Relaxed crystal structures

NbSe (P-6m2), relaxed in r2SCAN:
{"group": "P-6m2", "cell": {"a": 3.442, "c": 3.478}, "sites": [["Nb", "1a", 0, 0, 0], ["Se", "1d", "1/3", "2/3", 0.5]]}

Mo4P3Se (P-6m2), relaxed in r2SCAN:
{"group": "P-6m2", "cell": {"a": 6.561, "c": 3.215}, "sites": [["Se", "1a", 0, 0, 0], ["P", "3j", 0.5005, 0.4995, 0], ["Mo", "3k", 0.1761, 0.8239, 0.5], ["Mo", "1f", "2/3", "1/3", 0.5]]}
